Relaxed structures: P-421m BaSe3(100) on Fd-3m La2Zr2O7(110)

5 cells of BaSe3(100) on 2 of La2Zr2O7(110), with [010] along [1-10]; the film is strained by +4.3% and +2.0% in the plane and −3.0% along its normal. The learned potential PET-MAD placed the film on the substrate, for up to three pairs of terminations. DFT then relaxed up to 6 Å on each side of the interface, with the rest of the substrate held and the rest of the film rigid, and the same atoms of each slab alone.

The interface (35 Ba, 40 La, 140 O, 105 Se and 40 Zr atoms), relaxed in r2SCAN+rVV10:
360
Lattice="7.6252 0 0 0 21.5675 0 0 0 57.6" pbc="T T F"
O 1.7 8.136 6.53
O 5.925 8.134 6.535
O 1.7 18.92 6.53
O 5.925 18.917 6.535
La 3.809 9.623 6.758
La 3.809 20.406 6.758
Zr 0 9.255 6.855
Zr 0 20.039 6.855
O 1.493 0.008 7.082
O 6.132 0.007 7.081
O 1.493 10.792 7.082
O 6.132 10.79 7.081
O 3.814 0.68 8.403
O 3.814 11.464 8.403
La 1.927 6.743 8.535
La 5.697 6.744 8.53
La 1.927 17.527 8.535
La 5.697 17.527 8.53
O 0 2.134 8.624
O 3.813 5.228 8.613
O 3.81 8.34 8.569
O 0 12.918 8.624
O 3.813 16.011 8.613
O 3.81 19.124 8.569
Zr 1.81 1.202 8.698
Zr 5.815 1.199 8.698
O 0 5.549 8.682
O 0.003 8.571 8.688
Zr 1.81 11.985 8.698
Zr 5.815 11.983 8.698
O 0 16.332 8.682
O 0.003 19.354 8.688
O 2.254 2.711 10.075
O 5.368 2.712 10.071
O 2.254 13.494 10.075
O 5.368 13.496 10.071
O 1.597 10.747 10.221
O 6.027 10.748 10.222
O 1.597 21.531 10.221
O 6.027 21.532 10.222
Zr 3.811 4.118 10.381
La 7.624 4.053 10.376
La 7.624 14.837 10.376
Zr 3.811 14.902 10.381
La 3.812 9.314 10.611
Zr 0 9.361 10.602
Zr 0 20.145 10.602
La 3.812 20.098 10.611
O 2.242 5.39 10.885
O 5.381 5.387 10.89
O 1.597 8.108 10.863
O 6.028 8.105 10.859
O 2.242 16.173 10.885
O 5.381 16.171 10.89
O 1.597 18.892 10.863
O 6.028 18.889 10.859
O 3.813 0 12.421
La 1.906 1.348 12.421
La 5.719 1.348 12.421
O 0 2.696 12.421
O 3.813 3.158 12.421
O 0 5.854 12.421
Zr 1.906 6.74 12.421
Zr 5.719 6.74 12.421
O 3.813 7.626 12.421
O 0 10.322 12.421
O 3.813 10.784 12.421
La 1.906 12.132 12.421
La 5.719 12.132 12.421
O 0 13.48 12.421
O 3.813 13.942 12.421
O 0 16.638 12.421
Zr 1.906 17.524 12.421
Zr 5.719 17.524 12.421
O 3.813 18.409 12.421
O 0 21.105 12.421
O 2.233 5.392 14
O 5.392 5.392 14
O 1.579 8.088 14
O 6.046 8.088 14
O 2.233 16.176 14
O 5.392 16.176 14
O 1.579 18.872 14
O 6.046 18.872 14
La 0 4.044 14.327
Zr 3.813 4.044 14.327
Zr 0 9.436 14.327
La 3.813 9.436 14.327
La 0 14.828 14.327
Zr 3.813 14.828 14.327
Zr 0 20.22 14.327
La 3.813 20.22 14.327
O 1.579 0 14.654
O 6.046 0 14.654
O 2.233 2.696 14.654
O 5.392 2.696 14.654
O 1.579 10.784 14.654
O 6.046 10.784 14.654
O 2.233 13.48 14.654
O 5.392 13.48 14.654
O 3.813 0.462 16.233
Zr 1.906 1.348 16.233
Zr 5.719 1.348 16.233
O 0 2.234 16.233
O 3.813 4.93 16.233
O 0 5.392 16.233
La 1.906 6.74 16.233
La 5.719 6.74 16.233
O 3.813 8.088 16.233
O 0 8.55 16.233
O 3.813 11.246 16.233
Zr 1.906 12.132 16.233
Zr 5.719 12.132 16.233
O 0 13.018 16.233
O 3.813 15.713 16.233
O 0 16.176 16.233
La 1.906 17.524 16.233
La 5.719 17.524 16.233
O 3.813 18.872 16.233
O 0 19.334 16.233
O 1.579 0 17.813
O 6.046 0 17.813
O 2.233 2.696 17.813
O 5.392 2.696 17.813
O 1.579 10.784 17.813
O 6.046 10.784 17.813
O 2.233 13.48 17.813
O 5.392 13.48 17.813
La 0 4.044 18.139
Zr 3.813 4.044 18.139
Zr 0 9.436 18.139
La 3.813 9.436 18.139
La 0 14.828 18.139
Zr 3.813 14.828 18.139
Zr 0 20.22 18.139
La 3.813 20.22 18.139
O 2.233 5.392 18.466
O 5.392 5.392 18.466
O 1.579 8.088 18.466
O 6.046 8.088 18.466
O 2.233 16.176 18.466
O 5.392 16.176 18.466
O 1.579 18.872 18.466
O 6.046 18.872 18.466
O 3.813 0 20.046
La 1.906 1.348 20.046
La 5.719 1.348 20.046
O 0 2.696 20.046
O 3.813 3.158 20.046
O 0 5.854 20.046
Zr 1.906 6.74 20.046
Zr 5.719 6.74 20.046
O 3.813 7.626 20.046
O 0 10.322 20.046
O 3.813 10.784 20.046
La 1.906 12.132 20.046
La 5.719 12.132 20.046
O 0 13.48 20.046
O 3.813 13.942 20.046
O 0 16.638 20.046
Zr 1.906 17.524 20.046
Zr 5.719 17.524 20.046
O 3.813 18.409 20.046
O 0 21.105 20.046
O 6.03 8.16 21.548
O 1.599 18.895 21.545
O 2.226 5.42 21.608
O 5.391 5.394 21.606
O 1.61 8.118 21.63
O 2.218 16.165 21.579
O 5.338 16.167 21.601
O 6.06 18.871 21.671
La 3.875 9.31 21.943
Zr 7.615 9.371 21.866
Zr 7.614 20.176 21.873
La 7.579 14.81 22.021
Zr 3.796 14.865 22.034
La 3.867 20.136 21.974
Zr 3.812 4.133 22.071
La 7.58 4.082 22.079
O 1.609 0.032 22.174
O 6.01 0.006 22.213
O 1.596 10.745 22.311
O 6.042 10.789 22.323
O 2.208 13.459 22.314
O 5.391 13.499 22.349
O 5.339 2.713 22.401
O 2.209 2.776 22.401
O 7.606 16.281 23.639
Zr 1.78 1.253 23.7
La 1.876 17.472 23.665
O 0.514 19.554 23.744
Zr 5.755 1.227 23.798
O 0.027 5.534 23.834
O 7.598 8.537 23.768
Zr 1.836 12.051 23.752
Zr 5.772 12.082 23.826
O 3.67 15.869 23.821
O 3.752 0.631 23.942
O 7.57 2.135 23.861
O 3.769 5.214 23.852
La 1.948 6.741 23.854
O 3.86 8.318 24.034
O 0.015 12.972 23.984
O 3.783 18.996 24.032
O 3.797 11.5 24.123
La 5.586 17.242 24.084
La 5.682 6.626 24.207
O 6.084 21.138 24.996
O 1.463 0.145 25.423
O 6.242 10.896 25.398
Zr 7.608 9.337 25.533
O 1.485 10.95 25.517
Zr 0.092 20.055 25.572
O 7.185 18.034 25.668
La 3.606 20.582 25.816
La 3.591 9.694 25.95
O 1.652 8.226 26.075
O 6.289 8.021 26.175
Se 5.677 14.737 26.343
O 1.653 19.416 26.777
Se 5.799 4.933 26.908
Se 5.559 1.296 26.966
Se 5.762 18.85 27.298
Ba 0.139 12.479 27.372
Ba 0.639 16.955 27.75
Se 4.188 15.877 27.882
Se 4.543 6.634 28.029
Se 4.28 2.798 28.348
Ba 0.339 7.394 28.354
Se 5.569 10.198 28.378
Se 3.823 11.849 28.385
Ba 0.362 3.155 28.614
Se 4.33 20.058 28.875
Ba 0.845 20.561 28.946
Se 2.522 14.571 29.005
Se 2.057 10.464 29.205
Se 2.952 5.6 29.488
Se 2.853 1.428 29.769
Se 2.971 18.389 29.873
Se 6.722 13.919 30.426
Se 6.665 5.283 30.628
Se 6.702 9.38 30.648
Se 6.801 18.161 30.576
Se 6.612 1.012 30.687
Ba 4.332 11.765 31.816
Ba 4.37 16.058 31.82
Se 0.493 12.64 31.894
Se 0.643 16.837 31.906
Ba 4.34 3.216 31.983
Se 0.512 3.972 31.984
Ba 4.269 7.482 32.022
Se 0.582 8.089 32.123
Ba 4.342 20.399 32.106
Se 0.434 21.258 32.071
Se 2.009 0.947 33.297
Se 2.009 5.261 33.297
Se 2.009 9.574 33.297
Se 2.009 13.888 33.297
Se 2.009 18.201 33.297
Se 5.817 1.092 34.13
Se 5.817 5.405 34.13
Se 5.817 9.719 34.13
Se 5.817 14.032 34.13
Se 5.817 18.346 34.13
Se 4.325 2.369 35.486
Ba 0.542 3.162 35.481
Se 4.325 6.682 35.486
Ba 0.542 7.475 35.481
Se 4.325 10.996 35.486
Ba 0.542 11.789 35.481
Se 4.325 15.309 35.486
Ba 0.542 16.102 35.481
Se 4.325 19.623 35.486
Ba 0.542 20.416 35.481
Se 2.885 1.039 36.84
Se 2.885 5.352 36.84
Se 2.885 9.666 36.84
Se 2.885 13.979 36.84
Se 2.885 18.293 36.84
Se 6.703 0.893 37.675
Se 6.703 5.206 37.675
Se 6.703 9.52 37.675
Se 6.703 13.833 37.675
Se 6.703 18.147 37.675
Ba 4.354 3.14 39.025
Se 0.576 3.931 39.024
Ba 4.354 7.453 39.025
Se 0.576 8.245 39.024
Ba 4.354 11.767 39.025
Se 0.576 12.558 39.024
Ba 4.354 16.08 39.025
Se 0.576 16.872 39.024
Ba 4.354 20.394 39.025
Se 0.576 21.185 39.024
Se 2.009 0.947 40.385
Se 2.009 5.261 40.385
Se 2.009 9.574 40.385
Se 2.009 13.888 40.385
Se 2.009 18.201 40.385
Se 5.817 1.092 41.218
Se 5.817 5.405 41.218
Se 5.817 9.719 41.218
Se 5.817 14.032 41.218
Se 5.817 18.346 41.218
Se 4.325 2.369 42.574
Ba 0.542 3.162 42.569
Se 4.325 6.682 42.574
Ba 0.542 7.475 42.569
Se 4.325 10.996 42.574
Ba 0.542 11.789 42.569
Se 4.325 15.309 42.574
Ba 0.542 16.102 42.569
Se 4.325 19.623 42.574
Ba 0.542 20.416 42.569
Se 2.885 1.039 43.928
Se 2.885 5.352 43.928
Se 2.885 9.666 43.928
Se 2.885 13.979 43.928
Se 2.885 18.293 43.928
Se 6.703 0.893 44.763
Se 6.703 5.206 44.763
Se 6.703 9.52 44.763
Se 6.703 13.833 44.763
Se 6.703 18.147 44.763
Se 0.567 3.881 46.046
Se 0.567 8.194 46.046
Se 0.567 12.508 46.046
Se 0.567 16.821 46.046
Se 0.567 21.135 46.046
Ba 4.413 3.08 46.154
Ba 4.413 7.393 46.154
Ba 4.413 11.707 46.154
Ba 4.413 16.02 46.154
Ba 4.413 20.334 46.154
Se 2.053 0.878 47.397
Se 2.053 5.191 47.397
Se 2.053 9.505 47.397
Se 2.053 13.818 47.397
Se 2.053 18.132 47.397
Se 5.677 0.999 48.525
Se 5.677 5.312 48.525
Se 5.677 9.626 48.525
Se 5.677 13.939 48.525
Se 5.677 18.253 48.525
Ba 0.648 3.085 49.41
Ba 0.648 7.399 49.41
Ba 0.648 11.712 49.41
Ba 0.648 16.026 49.41
Ba 0.648 20.339 49.41
Se 4.081 2.265 49.844
Se 4.081 6.578 49.844
Se 4.081 10.892 49.844
Se 4.081 15.205 49.844
Se 4.081 19.519 49.844
Se 2.569 0.955 51.088
Se 2.569 5.269 51.088
Se 2.569 9.582 51.088
Se 2.569 13.896 51.088
Se 2.569 18.209 51.088

The strained slab of P-421m BaSe3(100) alone (35 Ba and 105 Se atoms), relaxed in r2SCAN+rVV10:
140
Lattice="7.6252 0 0 0 21.5675 0 0 0 38.4" pbc="T T F"
Se 6.14 0.978 7.165
Se 6.14 5.291 7.166
Se 6.14 9.606 7.166
Se 6.14 13.918 7.165
Se 6.14 18.232 7.166
Se 4.643 2.318 8.395
Se 4.643 6.633 8.396
Se 4.643 10.947 8.396
Se 4.643 15.259 8.395
Se 4.643 19.574 8.396
Ba 0.469 3.106 8.811
Ba 0.468 7.42 8.812
Ba 0.469 11.734 8.812
Ba 0.468 16.047 8.811
Ba 0.468 20.36 8.811
Se 3.053 1.029 9.71
Se 3.053 5.343 9.71
Se 3.053 9.656 9.71
Se 3.052 13.97 9.71
Se 3.053 18.283 9.71
Se 6.697 0.892 10.832
Se 6.697 5.205 10.832
Se 6.697 9.52 10.832
Se 6.697 13.833 10.832
Se 6.697 18.146 10.832
Ba 4.315 3.097 12.055
Ba 4.318 7.41 12.056
Ba 4.317 11.724 12.055
Ba 4.317 16.038 12.055
Ba 4.317 20.351 12.055
Se 0.549 3.894 12.179
Se 0.549 8.208 12.179
Se 0.549 12.522 12.179
Se 0.549 16.835 12.179
Se 0.549 21.149 12.178
Se 2.019 0.925 13.465
Se 2.019 5.238 13.465
Se 2.019 9.552 13.465
Se 2.019 13.865 13.465
Se 2.019 18.179 13.465
Se 5.828 1.069 14.297
Se 5.828 5.383 14.297
Se 5.828 9.696 14.297
Se 5.828 14.01 14.297
Se 5.828 18.323 14.297
Ba 0.553 3.139 15.648
Ba 0.553 7.453 15.648
Ba 0.553 11.766 15.648
Ba 0.553 16.08 15.648
Ba 0.553 20.393 15.648
Se 4.336 2.346 15.653
Se 4.336 6.66 15.653
Se 4.336 10.973 15.653
Se 4.336 15.287 15.653
Se 4.336 19.6 15.653
Se 2.895 1.016 17.008
Se 2.895 5.33 17.008
Se 2.895 9.643 17.008
Se 2.895 13.957 17.008
Se 2.895 18.27 17.008
Se 6.714 0.87 17.843
Se 6.714 5.184 17.843
Se 6.714 9.497 17.843
Se 6.714 13.811 17.843
Se 6.714 18.124 17.843
Ba 4.365 3.117 19.193
Se 0.587 3.908 19.192
Ba 4.365 7.43 19.193
Se 0.587 8.222 19.192
Ba 4.365 11.744 19.193
Se 0.587 12.535 19.192
Ba 4.365 16.057 19.193
Se 0.587 16.849 19.192
Ba 4.365 20.371 19.193
Se 0.587 21.162 19.192
Se 2.019 0.925 20.553
Se 2.019 5.238 20.553
Se 2.019 9.552 20.553
Se 2.019 13.865 20.553
Se 2.019 18.179 20.553
Se 5.828 1.069 21.386
Se 5.828 5.383 21.386
Se 5.828 9.696 21.386
Se 5.828 14.01 21.386
Se 5.828 18.323 21.386
Se 4.336 2.346 22.742
Ba 0.553 3.139 22.736
Se 4.336 6.66 22.742
Ba 0.553 7.453 22.736
Se 4.336 10.973 22.742
Ba 0.553 11.766 22.736
Se 4.336 15.287 22.742
Ba 0.553 16.08 22.736
Se 4.336 19.6 22.742
Ba 0.553 20.393 22.736
Se 2.895 1.016 24.096
Se 2.895 5.33 24.096
Se 2.895 9.643 24.096
Se 2.895 13.957 24.096
Se 2.895 18.27 24.096
Se 6.714 0.87 24.931
Se 6.714 5.184 24.931
Se 6.714 9.497 24.931
Se 6.714 13.811 24.931
Se 6.714 18.124 24.931
Se 0.578 3.858 26.213
Se 0.578 8.171 26.213
Se 0.578 12.485 26.213
Se 0.578 16.798 26.213
Se 0.578 21.112 26.213
Ba 4.424 3.057 26.322
Ba 4.424 7.371 26.322
Ba 4.424 11.684 26.322
Ba 4.424 15.998 26.322
Ba 4.424 20.311 26.322
Se 2.063 0.855 27.565
Se 2.063 5.168 27.565
Se 2.063 9.482 27.565
Se 2.063 13.796 27.565
Se 2.063 18.109 27.565
Se 5.688 0.976 28.693
Se 5.688 5.289 28.693
Se 5.688 9.603 28.693
Se 5.688 13.916 28.693
Se 5.688 18.23 28.693
Ba 0.659 3.063 29.577
Ba 0.659 7.376 29.577
Ba 0.659 11.69 29.577
Ba 0.659 16.003 29.577
Ba 0.659 20.316 29.577
Se 4.092 2.242 30.011
Se 4.092 6.556 30.011
Se 4.092 10.869 30.011
Se 4.092 15.183 30.011
Se 4.092 19.496 30.011
Se 2.58 0.933 31.256
Se 2.58 5.246 31.256
Se 2.58 9.56 31.256
Se 2.58 13.873 31.256
Se 2.58 18.187 31.256
